Relaxed crystal structures

Fe2O3 (Cmcm), relaxed in r2SCAN+U+rVV10:
{"group": "Cmcm", "cell": {"a": 2.813, "b": 9.418, "c": 7.146}, "sites": [["Fe", "4a", 0, 0, 0], ["Fe", "4c", 0, 0.2467, 0.25], ["O", "4c", 0, 0.8972, 0.25], ["O", "8f", 0, 0.3609, 0.5755]]}

NdFeO3 (Pnma), relaxed in r2SCAN+U+rVV10:
{"group": "Pnma", "cell": {"a": 5.597, "b": 7.764, "c": 5.446}, "sites": [["Nd", "4c", 0.0516, 0.25, 0.4876], ["Fe", "4a", 0, 0, 0], ["O", "4c", 0.4769, 0.25, 0.5871], ["O", "8d", 0.2069, 0.5464, 0.7066]]}

MnFe3O5 (Cmcm), relaxed in r2SCAN+U+rVV10:
{"group": "Cmcm", "cell": {"a": 2.939, "b": 9.919, "c": 12.525}, "sites": [["Mn", "4c", 0, 0.487, 0.25], ["Fe", "4a", 0, 0, 0], ["Fe", "8f", 0, 0.2623, 0.6127], ["O", "4c", 0, 0.8319, 0.25], ["O", "8f", 0, 0.0981, 0.1414], ["O", "8f", 0, 0.3504, 0.0474]]}
